Relaxed surfaces of Fe5Ni4 (I4/mmm)

Miller indices refer to the conventional cell with roughly a = 7.5 Å, c = 3.6 Å. A slab's termination, or an adsorbate's site, needn't be the most stable one. Unless it was free, the lattice is the bulk crystal's, which may come from another functional.

A (301) slab (25 Fe and 20 Ni atoms, net moment 81.6 μB), relaxed in RPBE:
45
Lattice="7.6991 0 0 3.944 6.6122 0 0 0 22.5517" pbc="T T F"
Fe 9.04 5.134 7
Fe 1.413 0.802 7.123
Fe 5.153 2.926 7.107
Ni 7.75 2.95 7.146
Ni 6.504 5.145 7.146
Ni 3.913 0.725 7.153
Fe 6.484 0.739 7.156
Ni 2.627 2.989 7.153
Fe 3.956 5.19 7.156
Fe 6.455 3.666 9.133
Fe 2.603 1.478 9.176
Ni 5.183 1.486 9.199
Ni 7.74 1.486 9.197
Ni 3.931 3.69 9.199
Fe 9.072 3.675 9.162
Ni 5.241 5.886 9.197
Fe 7.804 5.909 9.162
Fe 10.388 5.899 9.242
Fe 0 0 11.276
Ni 5.129 0.005 11.284
Fe 3.848 2.185 11.255
Fe 6.463 2.176 11.276
Ni 9.012 2.21 11.268
Ni 2.631 4.402 11.284
Fe 5.18 4.436 11.276
Fe 7.795 4.427 11.297
Ni 6.514 6.607 11.268
Fe 1.255 0.713 13.31
Fe 3.839 0.703 13.39
Ni 6.402 0.726 13.354
Fe 2.571 2.937 13.39
Fe 5.188 2.946 13.419
Ni 7.712 2.923 13.352
Ni 3.903 5.126 13.354
Ni 6.46 5.126 13.352
Fe 9.04 5.134 13.376
Fe 7.687 1.422 15.395
Ni 5.139 1.467 15.405
Ni 9.016 3.623 15.398
Ni 3.893 3.662 15.405
Fe 6.491 3.686 15.445
Fe 10.23 5.81 15.429
Fe 5.159 5.873 15.395
Ni 7.73 5.887 15.398
Fe 2.603 1.478 15.552

A (301) slab with O added as an adsorbate (25 Fe, 20 Ni and 1 O atoms, net moment 83.3 μB), relaxed in RPBE with the first 27 atoms held:
46
Lattice="-3.7551 6.6122 0 -7.6991 0 0 0 0 22.5517" pbc="T T F"
Fe -6.358 5.134 5.75
Ni -3.786 0.725 5.903
Fe -1.215 0.739 5.906
Fe -6.286 0.802 5.873
Fe -2.547 2.926 5.857
Ni -7.648 2.95 5.896
Ni -5.072 2.989 5.903
Ni -8.894 5.145 5.896
Fe -3.743 5.19 5.906
Ni -7.658 1.486 7.947
Fe -5.096 1.478 7.926
Ni -2.516 1.486 7.949
Fe -8.943 3.666 7.883
Fe -6.326 3.675 7.912
Ni -3.768 3.69 7.949
Ni -10.157 5.886 7.947
Fe -7.594 5.909 7.912
Fe -5.01 5.899 7.992
Ni -2.57 0.005 10.034
Fe 0 0 10.026
Ni -6.387 2.21 10.018
Fe -3.851 2.185 10.005
Fe -1.236 2.176 10.026
Fe -7.603 4.427 10.047
Ni -5.068 4.402 10.034
Fe -2.519 4.436 10.026
Ni -8.884 6.607 10.018
Fe -6.456 0.706 12.103
Fe -3.866 0.71 12.133
Ni -1.295 0.733 12.111
Ni -7.693 2.909 12.105
Fe -5.126 2.928 12.133
Ni -8.952 5.127 12.105
Fe -6.365 5.13 12.091
Ni -3.789 5.124 12.111
Fe -2.511 2.946 12.158
Ni -2.569 1.478 14.133
Ni -3.802 3.649 14.133
Ni -6.373 3.651 14.106
Fe -5.17 5.809 14.116
Ni -7.639 5.881 14.106
Fe -8.907 3.687 14.163
Fe -7.761 1.44 14.254
Fe -10.249 5.821 14.254
Fe -5.051 1.504 14.413
O -6.45 0.709 15.416

A (301) slab with O added as an adsorbate (25 Fe, 20 Ni and 1 O atoms, net moment 83.2 μB), relaxed in RPBE with the first 27 atoms held:
46
Lattice="-3.7551 6.6122 0 -7.6991 0 0 0 0 22.5517" pbc="T T F"
Fe -6.358 5.134 5.75
Ni -3.786 0.725 5.903
Fe -1.215 0.739 5.906
Fe -6.286 0.802 5.873
Fe -2.547 2.926 5.857
Ni -7.648 2.95 5.896
Ni -5.072 2.989 5.903
Ni -8.894 5.145 5.896
Fe -3.743 5.19 5.906
Ni -7.658 1.486 7.947
Fe -5.096 1.478 7.926
Ni -2.516 1.486 7.949
Fe -8.943 3.666 7.883
Fe -6.326 3.675 7.912
Ni -3.768 3.69 7.949
Ni -10.157 5.886 7.947
Fe -7.594 5.909 7.912
Fe -5.01 5.899 7.992
Ni -2.57 0.005 10.034
Fe 0 0 10.026
Ni -6.387 2.21 10.018
Fe -3.851 2.185 10.005
Fe -1.236 2.176 10.026
Fe -7.603 4.427 10.047
Ni -5.068 4.402 10.034
Fe -2.519 4.436 10.026
Ni -8.884 6.607 10.018
Fe -6.458 0.705 12.101
Fe -3.859 0.693 12.107
Ni -1.29 0.724 12.109
Ni -7.68 2.921 12.111
Fe -5.136 2.943 12.107
Fe -2.505 2.95 12.135
Ni -8.936 5.132 12.111
Fe -6.341 5.144 12.136
Ni -3.794 5.133 12.109
Ni -2.585 1.484 14.094
Ni -6.369 3.64 14.129
Ni -3.805 3.632 14.094
Ni -7.647 5.89 14.129
Fe -7.719 1.505 14.224
Fe -5.06 1.499 14.245
Fe -8.891 3.696 14.181
Fe -10.171 5.824 14.224
Fe -5.18 5.803 14.277
O -3.792 6.59 15.333

A (301) slab (25 Fe and 20 Ni atoms, net moment 83.1 μB), relaxed in RPBE with the first 27 atoms held:
45
Lattice="-3.7551 6.6122 0 -7.6991 0 0 0 0 22.5517" pbc="T T F"
Fe -6.358 5.134 5.75
Ni -3.786 0.725 5.903
Fe -1.215 0.739 5.906
Fe -6.286 0.802 5.873
Fe -2.547 2.926 5.857
Ni -7.648 2.95 5.896
Ni -5.072 2.989 5.903
Ni -8.894 5.145 5.896
Fe -3.743 5.19 5.906
Ni -7.658 1.486 7.947
Fe -5.096 1.478 7.926
Ni -2.516 1.486 7.949
Fe -8.943 3.666 7.883
Fe -6.326 3.675 7.912
Ni -3.768 3.69 7.949
Ni -10.157 5.886 7.947
Fe -7.594 5.909 7.912
Fe -5.01 5.899 7.992
Ni -2.57 0.005 10.034
Fe 0 0 10.026
Ni -6.387 2.21 10.018
Fe -3.851 2.185 10.005
Fe -1.236 2.176 10.026
Fe -7.603 4.427 10.047
Ni -5.068 4.402 10.034
Fe -2.519 4.436 10.026
Ni -8.884 6.607 10.018
Fe -6.447 0.711 12.059
Fe -3.861 0.704 12.137
Ni -1.298 0.726 12.105
Ni -7.688 2.921 12.103
Fe -5.129 2.935 12.137
Ni -8.94 5.125 12.103
Fe -6.358 5.134 12.121
Ni -3.797 5.126 12.105
Fe -2.508 2.948 12.168
Fe -7.713 1.424 14.15
Ni -6.38 3.621 14.142
Fe -10.239 5.871 14.15
Ni -7.668 5.89 14.142
Ni -2.557 1.47 14.152
Fe -8.901 3.69 14.2
Ni -3.802 3.663 14.152
Fe -5.167 5.81 14.182
Fe -5.094 1.48 14.317
